Relaxed point defects in CaZn2P2 (P-3m1)

Each is one defect in a periodic cell, named by the atoms that it adds and removes. Nearby atoms may have rearranged, and its site needn't be the most stable one. Unless it was free, the lattice is the bulk crystal's, which may come from another functional.

Ca in place of one P atom (Ca11P19Zn20, charge +1), relaxed in r2SCAN:
50
Lattice="6.0198 3.4756 6.8121 -4.0132 6.9511 6.8121 -4.0132 -6.9511 6.8121" pbc="T T T"
Zn 1.76 1.144 4.334
Zn -1.709 1.155 4.335
P -1.972 -1.183 5.041
P 3.877 2.229 4.997
Ca -1.976 -3.563 6.798
Ca -3.969 -0.063 6.839
Ca 0.021 -0.119 6.884
Ca -2.19 3.411 6.978
Ca 2.142 3.375 6.955
P -3.997 -2.48 8.571
P 0.041 -2.415 8.629
P 2.037 1.073 8.636
P 0.009 4.507 8.553
P 4.003 4.538 8.62
P -1.98 1.049 8.688
P -4.036 4.579 8.664
Zn -4.022 -4.845 9.053
Zn -1.966 -1.353 9.306
Zn 2.009 -1.238 9.337
Zn 0.04 2.231 9.324
Zn -4.033 2.274 9.312
Zn -1.994 5.695 9.342
Zn 2.002 5.706 9.327
Zn 4.009 2.243 9.386
Zn -3.992 -0.184 10.497
Zn 0.037 4.6 11.133
Zn 1.9 8.049 11.149
Zn 0.024 -2.401 11.184
Zn -1.835 1.145 11.248
Zn 2.047 1.142 11.157
Zn -6.141 1.158 11.221
Zn -4.008 4.565 11.183
Ca -4.045 -2.971 11.289
P -6.136 -1.222 11.825
P 1.964 -1.167 11.829
P -3.997 2.205 11.835
P -2.015 5.738 11.816
P 2.091 5.722 11.803
P -1.932 -1.227 11.883
P 0.084 2.322 11.852
Ca 0.007 -0.054 13.614
Ca -1.999 3.393 13.648
Ca -0.011 6.873 13.63
Ca 1.974 10.353 13.584
Ca -4.024 -0.091 13.653
P -6.013 1.049 15.44
P -2.047 1.057 15.427
P 0.008 4.523 15.475
Zn -0.053 2.137 16.101
Zn -4.031 2.223 16.147

Ca in place of one P atom (Ca11P19Zn20, charge +3), loosely relaxed in r2SCAN:
50
Lattice="6.0198 3.4756 6.8121 -4.0132 6.9511 6.8121 -4.0132 -6.9511 6.8121" pbc="T T T"
Zn -1.834 1.1 4.337
Zn 1.852 1.077 4.309
P -1.977 -1.213 5.038
P 3.903 2.279 5.007
Ca -1.987 -3.547 6.798
Ca -3.973 -0.064 6.802
Ca 0.028 -0.096 6.838
Ca -2.16 3.401 7.004
Ca 2.172 3.384 7
P -3.987 -2.44 8.611
P 0.04 -2.407 8.599
P 2.036 1.054 8.634
P 0.025 4.5 8.575
P -4.031 4.58 8.644
P -1.995 1.056 8.664
P 4.038 4.54 8.677
Zn -3.985 -4.838 9.015
Zn -1.95 -1.302 9.268
Zn 2.008 -1.236 9.328
Zn 0.044 2.22 9.318
Zn -4.027 2.294 9.29
Zn 2.01 5.699 9.347
Zn 4.009 2.215 9.386
Zn -1.989 5.67 9.351
Zn -4.041 -0.172 10.691
Zn -0.031 -2.379 11.096
Zn -4.01 4.561 11.146
Zn 0.026 4.588 11.128
Zn 1.96 8.043 11.11
Zn 2.014 1.118 11.152
Zn -6.211 1.192 11.177
Zn -1.855 1.199 11.161
Ca -4.01 -3.097 11.308
P -6.024 -1.2 11.842
P -2.055 -1.182 11.842
P -4.039 2.177 11.832
P -2.013 5.707 11.821
P 2.09 5.731 11.816
P 1.907 -1.18 11.865
P 0.049 2.308 11.861
Ca -0.026 -0.025 13.623
Ca -1.987 3.397 13.642
Ca -0.007 6.876 13.618
Ca 1.984 10.332 13.599
Ca -4.013 -0.094 13.769
P -2.01 1.068 15.448
P -5.995 1.045 15.456
P 0.035 4.526 15.474
Zn -4.014 2.248 16.144
Zn -0.027 2.172 16.072

Ca in place of one P atom (Ca11P19Zn20, charge +5), loosely relaxed in r2SCAN:
50
Lattice="6.0198 3.4756 6.8121 -4.0132 6.9511 6.8121 -4.0132 -6.9511 6.8121" pbc="T T T"
Zn -2.448 0.922 4.218
P -2.025 -1.164 5.09
P 3.954 2.313 5.068
Ca -1.94 -3.469 6.765
Ca 0.016 -0.108 6.905
Ca -2.145 3.506 6.89
Ca 2.064 3.486 7.072
P -2.007 1.206 8.579
P -0.046 4.588 8.62
P -4.058 -2.33 8.711
P -0.024 -2.346 8.734
P 1.972 1.119 8.678
P -4.062 4.572 8.652
P 3.961 4.594 8.724
Zn -4.147 -4.691 8.75
Zn -1.985 -1.001 9.178
Zn -2.083 5.618 9.336
Zn 1.892 5.79 9.338
Zn 2.015 -1.165 9.405
Zn 3.999 2.197 9.369
Zn -4.053 2.266 9.36
Zn -0.015 2.288 9.362
Ca -2.2 -3.579 10.439
Zn -4.178 -1.562 10.962
Zn -1.446 7.62 10.995
Zn -2.033 1.204 11.12
Zn -4.07 4.573 11.132
Zn 1.984 8.063 11.099
Zn 0.149 -2.224 11.222
Zn 1.962 1.144 11.217
Zn -6.071 1.2 11.188
Zn -0.03 4.556 11.161
P -2.06 -1.192 11.86
P -6.161 -1.133 11.908
P -4.037 2.274 11.866
P -0.034 2.291 11.862
P -2.061 5.67 11.897
P 1.934 5.793 11.868
P 2.001 -1.139 12.006
Ca -0.111 0.053 13.599
Ca -1.999 3.416 13.646
Ca -4.068 -0.041 13.673
Ca 1.948 3.495 13.657
Ca -0.056 6.889 13.735
Ca 1.948 10.306 13.681
P -2.013 1.096 15.434
P -6.068 1.12 15.54
P -0.043 4.614 15.501
Zn -3.898 2.265 15.978
Zn -0.155 2.354 16.105

Ca in place of one P atom (Ca11P19Zn20, charge -1), loosely relaxed in r2SCAN:
50
Lattice="6.0198 3.4756 6.8121 -4.0132 6.9511 6.8121 -4.0132 -6.9511 6.8121" pbc="T T T"
Zn 0.042 2.454 3.023
Zn 1.981 1.111 3.658
Zn -1.821 1.237 4.731
P -2.166 -1.264 4.943
P 3.776 2.303 4.979
Ca 0.808 1.883 5.877
Ca -2.107 -3.547 6.748
Ca -2.076 3.514 6.743
Ca -0.347 -0.406 6.911
Ca 2.327 3.898 7.051
P 1.983 1.207 8.508
P -0.009 -2.43 8.627
P -3.974 -2.323 8.588
P -1.999 1.171 8.584
P 0.066 4.634 8.577
P -4.03 4.654 8.558
P 4.205 4.763 8.761
Zn -1.973 5.753 9.118
Zn 1.989 -1.156 9.235
Zn -4.028 2.332 9.241
Zn -0.01 2.349 9.24
Zn 4.017 2.421 9.339
Zn -2.086 -1.188 9.368
Zn 2.11 5.823 9.419
Zn -0.044 -2.365 11.11
Zn 1.885 1.135 11.065
Zn -6.072 1.173 11.09
Zn -2.008 1.216 11.09
Zn -4.089 4.638 11.068
Zn -0.119 4.745 11.125
Zn 1.904 8.162 11.145
Zn -3.988 -2.516 11.484
P 1.921 -1.175 11.733
P -4.055 2.333 11.746
P -6.093 -1.116 11.76
P -1.938 -1.062 11.788
P -0.057 2.397 11.767
P 1.896 5.832 11.818
P -2.183 5.94 11.773
Ca -3.897 -0.05 13.465
Ca 0.072 0.082 13.636
Ca -2.023 3.47 13.57
Ca 1.964 3.487 13.596
Ca -0.051 6.961 13.59
P -5.844 1.027 15.016
P -1.939 1.158 15.41
P -0.009 4.648 15.371
Zn -3.981 2.207 15.987
Zn 0.076 2.3 16.137
Ca -2.011 3.493 20.366

Ca in place of one P atom (Ca11P19Zn20, charge -3), loosely relaxed in r2SCAN:
50
Lattice="6.0198 3.4756 6.8121 -4.0132 6.9511 6.8121 -4.0132 -6.9511 6.8121" pbc="T T T"
Zn -0.242 2.617 3.15
Zn 1.79 1.274 3.462
Zn -1.794 1.32 4.81
P -2.145 -1.237 4.911
P 3.76 2.304 4.957
Ca 0.878 1.839 5.807
Ca -2.112 -3.54 6.738
Ca -1.994 3.509 6.775
Ca -0.343 -0.398 6.935
Ca 2.242 3.892 7.073
P -3.986 -2.299 8.464
P 1.953 1.179 8.514
P -0.005 -2.457 8.623
P -2.016 1.147 8.62
P -4.034 4.658 8.552
P 0.039 4.639 8.703
P 4.199 4.751 8.709
Zn 1.985 -1.178 9.225
Zn -4.029 2.339 9.236
Zn -0.024 2.337 9.237
Zn -1.983 5.78 9.152
Zn 4.007 2.417 9.287
Zn -2.123 -1.237 9.368
Zn 2.136 5.796 9.44
Zn -0.014 -2.379 11.132
Zn 1.906 1.139 11.079
Zn -6.029 1.151 11.116
Zn -1.988 1.206 11.099
Zn -4.077 4.66 11.071
Zn -0.114 4.768 11.165
Zn 1.898 8.181 11.168
Zn -3.989 -2.567 11.711
P 1.963 -1.185 11.712
P -6.064 -1.137 11.738
P -4.031 2.337 11.743
P -2.189 5.971 11.74
P -1.899 -1.081 11.754
P -0.036 2.385 11.79
P 1.913 5.857 11.841
Ca -3.843 -0.144 13.458
Ca 1.981 -3.459 13.558
Ca 0.082 0.044 13.604
Ca -2.012 3.455 13.563
Ca 1.982 3.498 13.573
Ca -0.04 6.982 13.582
P -5.757 0.988 14.908
P -1.915 1.144 15.406
P -0.006 4.653 15.361
Zn -3.976 2.165 15.981
Zn 0.106 2.279 16.117

Ca in place of one P atom (Ca11P19Zn20, charge +2, atomic moments summing to 0.5 μB), loosely relaxed in r2SCAN:
50
Lattice="6.0198 3.4756 6.8121 -4.0132 6.9511 6.8121 -4.0132 -6.9511 6.8121" pbc="T T T"
Zn -1.747 1.128 4.33
Zn 1.798 1.102 4.303
P -1.972 -1.194 5.042
P 3.877 2.255 5.002
Ca -1.982 -3.553 6.802
Ca -3.975 -0.062 6.82
Ca 0.027 -0.113 6.868
Ca -2.173 3.411 6.987
Ca 2.152 3.382 6.98
P -3.989 -2.459 8.597
P 0.046 -2.415 8.616
P 2.031 1.061 8.635
P 0.016 4.503 8.557
P 4.024 4.536 8.648
P -1.997 1.052 8.678
P -4.036 4.584 8.651
Zn -3.999 -4.849 9.067
Zn -1.944 -1.334 9.291
Zn 2.012 -1.24 9.34
Zn 0.036 2.227 9.325
Zn -4.038 2.299 9.306
Zn -1.988 5.681 9.34
Zn 2.006 5.698 9.336
Zn 4.006 2.224 9.388
Zn -4.007 -0.163 10.505
Zn 0.036 4.597 11.128
Zn 1.92 8.045 11.135
Zn -0.007 -2.388 11.151
Zn 2.033 1.133 11.155
Zn -6.166 1.174 11.215
Zn -1.85 1.172 11.224
Zn -4.008 4.565 11.172
Ca -4.026 -3.014 11.314
P -6.093 -1.209 11.831
P 1.939 -1.17 11.848
P -4.015 2.199 11.838
P -2.013 5.721 11.816
P 2.098 5.722 11.807
P -1.991 -1.2 11.863
P 0.067 2.317 11.856
Ca -0.004 -0.041 13.623
Ca -1.986 3.398 13.648
Ca -0.016 6.868 13.625
Ca 1.977 10.346 13.59
Ca -4.022 -0.1 13.689
P -6.002 1.043 15.434
P -2.035 1.055 15.434
P 0.024 4.52 15.478
Zn -0.052 2.141 16.1
Zn -4.024 2.232 16.144

Ca in place of one P atom (Ca11P19Zn20, charge +4, atomic moments summing to 0.3 μB), loosely relaxed in r2SCAN:
50
Lattice="6.0198 3.4756 6.8121 -4.0132 6.9511 6.8121 -4.0132 -6.9511 6.8121" pbc="T T T"
Zn -2.214 1.047 4.271
P -2.023 -1.156 5.064
P 3.969 2.306 5.055
Ca -1.968 -3.464 6.778
Ca 0.01 -0.033 6.834
Ca -2.068 3.477 6.834
Ca 5.955 3.384 6.874
Ca 1.995 3.447 7.014
P -2.019 1.201 8.589
P -4.052 4.573 8.638
P -0.044 4.592 8.631
P -4.062 -2.338 8.717
P -0.031 -2.344 8.713
P 1.975 1.109 8.662
P 3.923 4.568 8.69
Zn -4.196 -4.716 8.879
Zn -1.98 -1.005 9.19
Zn -2.075 5.622 9.341
Zn 2.002 -1.169 9.378
Zn 3.988 2.205 9.367
Zn -4.052 2.274 9.351
Zn -0.015 2.282 9.351
Zn 1.903 5.767 9.359
Ca -2.22 -3.58 10.469
Zn -4.193 -1.635 11.006
Zn -2.044 1.198 11.122
Zn -4.075 4.573 11.137
Zn -1.561 7.646 11.054
Zn 1.983 8.054 11.12
Zn 0.144 -2.227 11.21
Zn -6.077 1.204 11.176
Zn 1.967 1.158 11.188
Zn -0.018 4.548 11.155
P -2.058 -1.172 11.858
P -6.173 -1.109 11.911
P -4.051 2.274 11.871
P -0.034 2.28 11.859
P -2.046 5.638 11.897
P 1.961 5.776 11.854
P 1.997 -1.125 11.968
Ca -0.09 0.034 13.605
Ca 1.958 3.49 13.634
Ca -4.072 -0.032 13.686
Ca -2.01 3.41 13.653
Ca -0.035 6.884 13.718
P -2.011 1.092 15.442
P -0.04 4.613 15.487
P -6.085 1.123 15.557
Zn -3.902 2.262 16.014
Zn -0.145 2.354 16.114

Ca in place of one P atom (Ca11P19Zn20, charge -2, atomic moments summing to 0.4 μB), loosely relaxed in r2SCAN:
50
Lattice="6.0198 3.4756 6.8121 -4.0132 6.9511 6.8121 -4.0132 -6.9511 6.8121" pbc="T T T"
Zn -0.115 2.542 3.099
Zn 1.897 1.224 3.554
Zn -1.817 1.275 4.756
P -2.155 -1.249 4.927
P 3.776 2.298 4.962
Ca 0.844 1.844 5.832
Ca -2.105 -3.54 6.745
Ca -2.014 3.504 6.756
Ca -0.348 -0.408 6.928
Ca 2.273 3.886 7.064
P -3.983 -2.312 8.523
P 1.97 1.19 8.511
P -0.006 -2.443 8.628
P -2.011 1.157 8.603
P 0.046 4.639 8.648
P -4.029 4.657 8.553
P 4.195 4.757 8.731
Zn -1.98 5.771 9.149
Zn 1.986 -1.167 9.235
Zn -4.029 2.339 9.237
Zn -0.015 2.342 9.232
Zn 4.013 2.419 9.313
Zn -2.11 -1.217 9.371
Zn 2.111 5.8 9.433
Zn -0.027 -2.377 11.124
Zn 1.895 1.14 11.072
Zn -6.052 1.163 11.103
Zn -2.003 1.211 11.094
Zn -4.078 4.657 11.069
Zn -0.119 4.76 11.147
Zn 1.912 8.164 11.158
Zn -3.981 -2.54 11.598
P 1.94 -1.179 11.726
P -4.045 2.341 11.744
P -6.074 -1.123 11.75
P -1.923 -1.076 11.772
P -0.051 2.391 11.776
P 1.905 5.841 11.837
P -2.187 5.97 11.754
Ca -3.866 -0.087 13.462
Ca 1.99 -3.461 13.558
Ca 0.075 0.066 13.621
Ca -2.017 3.468 13.563
Ca 1.967 3.487 13.586
Ca -0.043 6.969 13.587
P -5.791 1 14.952
P -1.922 1.146 15.409
P -0.008 4.651 15.368
Zn -3.968 2.184 15.97
Zn 0.093 2.292 16.127

One interstitial Zn atom (Ca19P38Zn39, charge +2), relaxed in r2SCAN:
96
Lattice="10.0331 -3.4756 -6.8121 -2.0066 10.4267 -6.8121 12.0397 0 6.8121" pbc="T T T"
Zn 10.154 5.716 -11.202
Zn 8.027 6.948 -10.236
Zn 10.036 1.147 -9.323
Zn 12.062 4.624 -9.337
Zn 8.022 4.499 -9.233
Zn 5.907 8.175 -9.221
P 8.021 2.269 -8.584
P 12.024 2.327 -8.627
P 6.043 5.804 -8.649
P 10.011 5.815 -8.64
P 14.034 5.801 -8.617
Ca 8.022 -0.007 -6.813
Ca 12.041 0.018 -6.833
Ca 6.016 3.46 -6.791
Ca 10.038 3.483 -6.81
Ca 14.022 3.461 -6.837
Ca 4.019 6.94 -6.81
Ca 16.033 6.948 -6.835
Ca 12.059 6.957 -6.789
Ca 8.024 6.953 -6.75
P 16.002 4.594 -5.056
P 8.049 -2.341 -4.98
P 12.014 -2.332 -4.973
P 14.034 1.145 -5.013
P 6.031 1.152 -5.002
P 10.038 1.209 -5.04
P 4.023 4.622 -5.019
P 8.024 4.631 -5.015
P 12.036 4.634 -5.021
P 20.068 4.65 -4.989
P 2.051 8.08 -5.048
P 6.022 8.113 -5.016
P 10.043 8.106 -5.012
P 14.06 8.108 -5.009
Zn 10.036 -1.021 -4.383
Zn 17.938 5.707 -4.406
Zn 6.002 -1.143 -4.286
Zn 14.073 -1.138 -4.281
Zn 4.009 2.311 -4.314
Zn 8.019 2.329 -4.304
Zn 12.064 2.329 -4.3
Zn 16.05 2.285 -4.321
Zn 2.014 5.764 -4.325
Zn 6.023 5.798 -4.31
Zn 10.038 5.787 -4.308
Zn 14.032 5.799 -4.322
Zn 4.031 9.28 -4.316
Zn 8.034 9.271 -4.312
Zn 16.069 -2.312 -2.498
Zn 18.034 1.146 -2.503
Zn 2.006 1.164 -2.505
Zn 6.011 1.187 -2.492
Zn 10.028 1.19 -2.512
Zn 14.046 1.189 -2.489
Zn 4.012 4.647 -2.502
Zn 8.034 4.634 -2.494
Zn 12.035 4.631 -2.501
Zn 16.024 4.621 -2.537
Zn 6.008 8.098 -2.496
Zn 10.023 8.113 -2.501
Zn 14.027 8.099 -2.496
Zn 12.153 -2.237 -2.401
P 10.031 -1.173 -1.821
P 18.063 -1.157 -1.792
P 5.979 -1.127 -1.768
P 14.094 -1.119 -1.76
P 0.001 2.32 -1.798
P 4.004 2.334 -1.793
P 8.028 2.315 -1.795
P 12.035 2.314 -1.794
P 16.061 2.334 -1.8
P 6.023 5.789 -1.803
P 10.038 5.799 -1.798
P 14.055 5.791 -1.807
P 8.012 9.27 -1.799
P 12.037 9.269 -1.796
Ca 4.006 0.013 -0.004
Ca 8.016 0.016 0.023
Ca 12.048 0.016 0.03
Ca 16.074 0.015 0.023
Ca 6.015 3.478 -0.003
Ca 10.032 3.477 -0.001
Ca 14.049 3.475 0.002
Ca 8.018 6.935 -0.029
Ca 12.05 6.939 -0.025
P 6.01 1.162 1.804
P 10.03 1.155 1.797
P 14.042 1.16 1.802
P 8.028 4.637 1.795
P 12.036 4.64 1.793
Zn 14.055 -1.156 2.503
Zn 8.033 2.32 2.496
Zn 12.037 2.323 2.493
Zn 10.032 5.761 2.514
Zn 10.028 1.16 4.31
Ca 12.041 0.001 6.748

Zn in place of one P atom (Ca19P37Zn39, charge +3), relaxed in r2SCAN:
95
Lattice="10.0331 -3.4756 -6.8121 -2.0066 10.4267 -6.8121 12.0397 0 6.8121" pbc="T T T"
Zn 10.017 5.732 -11.147
Zn 5.73 7.945 -9.401
Zn 10.021 1.164 -9.308
Zn 8.018 4.621 -9.337
Zn 12.057 4.63 -9.321
P 8.019 2.337 -8.6
P 12.03 2.335 -8.603
P 6.028 5.783 -8.594
P 10.009 5.79 -8.6
P 14.047 5.792 -8.615
Ca 7.975 0.036 -6.858
Ca 12.087 0.037 -6.858
Ca 5.99 3.468 -6.805
Ca 10.04 3.48 -6.808
Ca 14.048 3.485 -6.818
Ca 4.002 6.943 -6.782
Ca 12.043 6.941 -6.788
Ca 16.031 6.942 -6.828
Ca 8.023 6.847 -6.71
P 8.03 -2.324 -4.954
P 12.033 -2.318 -4.965
P 10.034 1.144 -4.95
P 5.997 1.16 -5.025
P 14.065 1.171 -5.022
P 4.014 4.637 -4.997
P 8.025 4.61 -4.992
P 12.045 4.627 -5.006
P 16.054 4.633 -5.014
P 20.068 4.607 -5.026
P 2.001 8.109 -5.007
P 6.032 8.117 -5.028
P 10.025 8.107 -5.023
P 14.047 8.105 -5.012
Zn 10.034 -1.166 -4.686
Zn 5.973 -1.124 -4.335
Zn 14.08 -1.11 -4.33
Zn 4.005 2.332 -4.303
Zn 7.963 2.314 -4.329
Zn 12.107 2.334 -4.321
Zn 16.077 2.326 -4.313
Zn 18.073 5.717 -4.331
Zn 2.008 5.785 -4.308
Zn 6.015 5.796 -4.303
Zn 10.042 5.78 -4.294
Zn 14.057 5.793 -4.314
Zn 4.01 9.259 -4.309
Zn 8.032 9.274 -4.304
Zn 12.3 -2.471 -2.582
Zn 10.031 1.495 -2.574
Zn 16.073 -2.33 -2.5
Zn 2.001 1.173 -2.478
Zn 6.005 1.176 -2.521
Zn 14.061 1.166 -2.516
Zn 18.047 1.176 -2.503
Zn 16.011 4.624 -2.509
Zn 4.014 4.65 -2.495
Zn 8.034 4.655 -2.484
Zn 12.043 4.669 -2.504
Zn 6.028 8.101 -2.49
Zn 10.026 8.108 -2.494
Zn 14.027 8.094 -2.506
Zn 10.036 -1.15 -2.1
P 18.055 -1.152 -1.799
P 6.019 -1.124 -1.786
P 14.038 -1.147 -1.782
P -0.009 2.322 -1.769
P 4.023 2.328 -1.788
P 8.007 2.312 -1.778
P 12.058 2.313 -1.778
P 16.043 2.318 -1.79
P 6.023 5.793 -1.8
P 10.036 5.794 -1.795
P 14.049 5.8 -1.791
P 8.024 9.269 -1.793
P 12.045 9.273 -1.799
Ca 4.009 -0.006 -0.001
Ca 16.055 0.008 0.005
Ca 6.02 3.5 0.012
Ca 10.04 3.487 0.032
Ca 14.066 3.496 0.027
Ca 8.025 6.937 -0.002
Ca 12.05 6.936 0
Ca 10.032 10.366 -0.042
Ca 7.946 0.058 0.101
Ca 12.118 0.053 0.107
P 10.034 1.15 1.79
P 6.006 1.164 1.816
P 14.056 1.163 1.826
P 8.032 4.631 1.804
P 12.047 4.628 1.813
Zn 14.053 -1.161 2.512
Zn 8.037 2.326 2.502
Zn 12.04 2.323 2.524
Zn 10.044 5.774 2.497
Zn 10.029 1.155 4.327

One Ca vacancy (Ca18P38Zn38, charge -2), relaxed in r2SCAN:
94
Lattice="10.0331 -3.4756 -6.8121 -2.0066 10.4267 -6.8121 12.0397 0 6.8121" pbc="T T T"
Zn 9.98 5.808 -11.194
Zn 10.024 1.145 -9.324
Zn 8.01 4.614 -9.325
Zn 12.018 4.648 -9.307
Zn 6.002 8.122 -9.328
P 8.03 2.302 -8.571
P 12.033 2.325 -8.61
P 6.014 5.799 -8.605
P 10.022 5.792 -8.606
P 14.046 5.797 -8.613
Ca 8.055 -0.06 -6.804
Ca 12.008 -0.049 -6.812
Ca 6.023 3.483 -6.809
Ca 10.026 3.482 -6.813
Ca 14.048 3.48 -6.818
Ca 4.011 6.954 -6.821
Ca 8.028 6.958 -6.824
Ca 12.027 6.963 -6.815
Ca 16.114 6.952 -6.818
P 8.022 -2.317 -4.99
P 12.049 -2.32 -4.995
P 6.016 1.148 -5.004
P 10.03 1.146 -5.01
P 14.045 1.15 -5.018
P 4.009 4.631 -5.01
P 8.027 4.63 -5
P 12.041 4.633 -5.018
P 16.06 4.628 -5.018
P 20.059 4.611 -4.989
P 1.994 8.11 -5.011
P 6.007 8.097 -5.042
P 10.028 8.11 -5.018
P 14.066 8.099 -5.049
Zn 10.04 -1.216 -4.384
Zn 18.105 5.816 -4.387
Zn 6.044 -1.184 -4.296
Zn 14.028 -1.181 -4.303
Zn 3.999 2.31 -4.309
Zn 8.022 2.305 -4.315
Zn 12.038 2.313 -4.334
Zn 16.06 2.312 -4.325
Zn 1.994 5.795 -4.327
Zn 6.018 5.799 -4.313
Zn 10.037 5.817 -4.311
Zn 14.06 5.801 -4.328
Zn 4.01 9.259 -4.322
Zn 8.017 9.264 -4.295
Zn 12.048 -2.314 -2.517
Zn 16.055 -2.309 -2.49
Zn 10.028 1.134 -2.501
Zn 6.005 1.151 -2.484
Zn 14.046 1.153 -2.5
Zn 18.071 1.156 -2.486
Zn 4.004 4.638 -2.487
Zn 8.026 4.639 -2.478
Zn 12.043 4.647 -2.497
Zn 16.066 4.641 -2.503
Zn 6.037 8.132 -2.51
Zn 14.021 8.135 -2.516
Zn 1.959 1.135 -2.424
Zn 10.025 8.167 -2.429
P 10.037 -1.159 -1.794
P 18.071 -1.159 -1.802
P 5.999 -1.148 -1.763
P 14.058 -1.145 -1.77
P 0.005 2.34 -1.823
P 4.005 2.323 -1.794
P 8.024 2.318 -1.794
P 12.038 2.321 -1.812
P 16.056 2.319 -1.802
P 6.019 5.801 -1.794
P 10.035 5.805 -1.802
P 14.049 5.803 -1.808
P 8.016 9.27 -1.818
P 12.044 9.269 -1.822
Ca 3.951 -0.001 0.006
Ca 8.038 -0.011 0.003
Ca 12.038 -0.007 0.011
Ca 16.053 -0.003 0.009
Ca 6.017 3.471 0.006
Ca 10.039 3.47 0.001
Ca 14.042 3.468 -0.003
Ca 8.057 7.001 0
Ca 12.01 7.011 -0.008
P 6.019 1.154 1.801
P 10.042 1.159 1.793
P 14.051 1.152 1.793
P 8.033 4.627 1.798
P 12.036 4.649 1.759
Zn 14.064 -1.171 2.516
Zn 8.047 2.303 2.494
Zn 12.055 2.336 2.513
Zn 10.041 5.806 2.512
Zn 10.084 1.142 4.381

One Zn vacancy (Ca19P38Zn37, charge -2), relaxed in r2SCAN:
94
Lattice="10.0331 -3.4756 -6.8121 -2.0066 10.4267 -6.8121 12.0397 0 6.8121" pbc="T T T"
Zn 10.069 5.809 -11.159
Zn 6.153 8.195 -9.45
Zn 10.032 1.153 -9.297
Zn 8.025 4.647 -9.312
Zn 12.013 4.636 -9.303
P 8.034 2.313 -8.604
P 12.037 2.31 -8.604
P 6.026 5.823 -8.632
P 10.025 5.824 -8.63
P 14.033 5.797 -8.609
Ca 6.026 3.483 -6.823
Ca 10.031 3.491 -6.801
Ca 14.035 3.465 -6.809
Ca 16.039 6.945 -6.787
Ca 4.04 6.955 -6.837
Ca 8.026 6.982 -6.833
Ca 12.012 6.973 -6.836
Ca 10.035 -3.416 -6.732
Ca 8.083 -0.034 -6.732
Ca 11.982 -0.037 -6.732
P 7.995 -2.342 -5.04
P 12.076 -2.349 -5.041
P 14.035 1.134 -5.013
P 6.031 1.15 -5.011
P 10.037 1.196 -5.04
P 4.023 4.619 -5.02
P 16.035 4.594 -5.015
P 20.064 4.632 -5.015
P 8.012 4.662 -5.016
P 12.051 4.66 -5.021
P 2.025 8.069 -5.02
P 6.019 8.112 -5
P 10.025 8.108 -5.001
P 14.015 8.116 -5.018
Zn 14.046 -1.216 -4.352
Zn 6.028 -1.203 -4.341
Zn 4.03 2.304 -4.32
Zn 8.073 2.334 -4.344
Zn 12.004 2.327 -4.343
Zn 16.04 2.284 -4.322
Zn 2.024 5.771 -4.313
Zn 6.017 5.805 -4.315
Zn 10.037 5.794 -4.316
Zn 14.048 5.806 -4.326
Zn 18.028 5.818 -4.348
Zn 4.012 9.258 -4.317
Zn 8.028 9.266 -4.307
Zn 11.912 -2.237 -2.639
Zn 10.028 1.007 -2.639
Zn 16.049 -2.301 -2.495
Zn 14.032 1.147 -2.5
Zn 2.004 1.166 -2.488
Zn 6.024 1.153 -2.491
Zn 18.071 1.153 -2.48
Zn 4.003 4.623 -2.486
Zn 8.021 4.618 -2.501
Zn 12.046 4.619 -2.502
Zn 16.073 4.635 -2.498
Zn 6.012 8.112 -2.481
Zn 10.03 8.114 -2.481
Zn 14.055 8.137 -2.491
P 6.048 -1.164 -1.812
P 14.028 -1.164 -1.817
P 18.068 -1.156 -1.783
P 0.002 2.316 -1.802
P 4.006 2.32 -1.79
P 8.045 2.305 -1.813
P 12.024 2.306 -1.815
P 16.057 2.315 -1.801
P 6.015 5.792 -1.792
P 10.035 5.787 -1.795
P 14.055 5.804 -1.806
P 8.027 9.271 -1.779
P 12.031 9.278 -1.786
P 10.039 -1.154 -1.701
Ca 4.03 -0.012 0.013
Ca 8.059 -0.011 -0.018
Ca 12.023 -0.011 -0.019
Ca 16.047 -0.005 -0.007
Ca 10.036 3.447 -0.02
Ca 6.029 3.464 -0.005
Ca 14.043 3.471 -0.018
Ca 8.025 6.944 0.007
Ca 12.043 6.949 0.002
P 6.062 1.147 1.796
P 10.046 1.153 1.812
P 14.05 1.155 1.792
P 8.036 4.626 1.799
P 12.043 4.625 1.792
Zn 14.033 -1.161 2.501
Zn 8.05 2.31 2.5
Zn 12.049 2.309 2.501
Zn 10.043 5.798 2.506
Zn 10.033 1.156 4.339
